Relaxed surfaces of RbCON (Ima2)

Miller indices refer to the conventional cell with roughly a = 7.5 Å, b = 6.4 Å, c = 6.4 Å. A slab's termination, or an adsorbate's site, needn't be the most stable one. Unless it was free, the lattice is the bulk crystal's, which may come from another functional.

A (211) slab (8 C, 8 N, 8 O and 8 Rb atoms), relaxed in r2SCAN with the first 16 atoms held:
32
Lattice="5.7716 0 0 0.0668 8.8713 0 0 0 25.953" pbc="T T F"
N 4.068 2.263 10.788
C 4.981 2.279 11.547
N 5.004 5.517 11.547
Rb 2.092 0.07 11.559
Rb 2.126 4.505 11.559
C 5.022 6.705 11.554
O 5.034 7.923 11.556
O 0.146 2.287 12.327
N 1.739 6.716 13.626
Rb 5.502 0.087 14.397
N 2.608 1.099 14.385
C 2.626 2.287 14.392
O 2.638 3.506 14.394
Rb 5.535 4.523 14.397
C 2.652 6.732 14.385
O 3.588 6.741 15.165
N 0.487 6.677 8.226
Rb 4.442 0.033 8.682
Rb 4.509 4.513 8.749
N 1.473 1.111 8.823
C 1.539 2.297 8.843
C 1.511 6.699 8.818
O 1.601 3.515 8.861
O 2.568 6.711 9.439
N 5.045 2.29 16.589
Rb 3.092 0.128 17.127
C 0.315 2.297 17.164
Rb 3.157 4.479 17.194
N 0.35 5.581 17.208
C 0.322 6.769 17.185
O 0.292 7.988 17.163
O 1.383 2.297 17.739

A (010) slab (8 C, 8 N, 8 O and 8 Rb atoms), relaxed in r2SCAN:
32
Lattice="6.3038 0 0 0 7.385 0 0 0 26.9597" pbc="T T F"
O 4.21 1.846 8.093
N 2.097 5.539 8.133
C 3.231 1.846 8.802
C 3.073 5.539 8.799
Rb 0.014 0.016 8.886
Rb 0.014 3.677 8.886
N 2.273 1.846 9.513
O 4.08 5.539 9.503
N 5.441 1.846 11.142
O 0.8 5.539 11.135
Rb 3.134 3.697 11.862
Rb 3.134 7.381 11.862
C 6.299 1.846 11.962
C 6.23 5.539 11.984
O 0.874 1.846 12.806
N 5.369 5.539 12.802
O 4.026 1.846 14.154
N 2.217 5.539 14.158
C 3.147 1.846 14.998
C 3.078 5.539 14.976
Rb 6.286 3.697 15.098
Rb 6.286 7.381 15.098
N 2.289 1.846 15.818
O 3.952 5.539 15.825
N 5.425 1.846 17.447
O 0.928 5.539 17.456
Rb 3.166 0.016 18.073
Rb 3.166 3.677 18.073
C 0.079 1.846 18.158
C 6.225 5.539 18.161
N 5.249 5.539 18.827
O 1.058 1.846 18.867

A (100) slab (6 C, 6 N, 6 O and 6 Rb atoms), relaxed in r2SCAN:
24
Lattice="6.2423 0 0 0 6.3038 0 0 0 26.9775" pbc="T T F"
O 0.825 4.078 8.237
C 6.221 3.204 8.309
N 5.4 2.353 8.407
Rb 3.012 3.09 9.768
Rb 6.19 6.292 9.783
O 5.373 3.969 11.627
N 2.277 5.413 11.571
C 3.101 6.267 11.635
O 3.953 0.832 11.689
N 0.816 2.253 11.69
C 6.228 3.101 11.655
Rb 3.121 3.146 13.489
Rb 0 6.263 13.489
O 2.29 0.832 15.288
N 5.426 2.253 15.287
C 0.015 3.101 15.322
C 3.141 6.267 15.343
O 0.869 3.969 15.351
N 3.965 5.413 15.407
Rb 3.23 3.09 17.209
Rb 0.052 6.292 17.194
N 0.843 2.353 18.57
C 0.021 3.204 18.668
O 5.418 4.078 18.741

A (110) slab (12 C, 12 N, 12 O and 12 Rb atoms), relaxed in r2SCAN:
48
Lattice="6.3038 0 0 0 9.6698 0 0 0 30.2022" pbc="T T F"
Rb 0.034 9.6 8.072
O 4.267 1.808 8.397
O 0.879 6.996 8.498
C 3.257 1.412 8.939
C 0.046 6.411 9.17
N 2.266 1.01 9.464
N 5.531 5.86 9.828
Rb 6.303 2.977 10.311
Rb 3.113 7.454 10.348
N 5.396 9.574 10.816
N 2.237 4.788 11.134
C 6.247 9.072 11.477
C 3.143 4.209 11.632
O 4.067 3.61 12.161
O 0.814 8.557 12.153
Rb 3.118 0.808 12.646
Rb 6.248 5.655 12.767
O 0.788 2.702 13.24
O 3.947 7.624 13.258
C 6.228 2.171 13.916
C 3.08 7.074 13.916
N 5.38 1.658 14.571
N 2.231 6.541 14.553
Rb 3.098 3.61 15.075
Rb 6.249 8.476 15.127
N 2.228 0.757 15.631
N 5.383 5.544 15.65
C 3.076 0.244 16.286
C 6.231 5.011 16.286
O 0.795 4.462 16.944
O 3.94 9.383 16.962
Rb 3.096 6.43 17.435
Rb 6.27 1.607 17.557
O 3.966 3.529 18.049
O 0.915 8.475 18.041
C 6.295 7.876 18.57
C 3.095 3.013 18.725
N 5.389 7.297 19.068
N 2.244 2.511 19.386
Rb 6.265 4.632 19.854
Rb 3.151 9.108 19.892
N 2.379 6.226 20.374
N 5.418 1.405 20.738
C 3.198 5.674 21.032
C 0.105 1.004 21.264
O 4.031 5.089 21.705
O 1.115 0.608 21.805
Rb 3.186 2.486 22.13
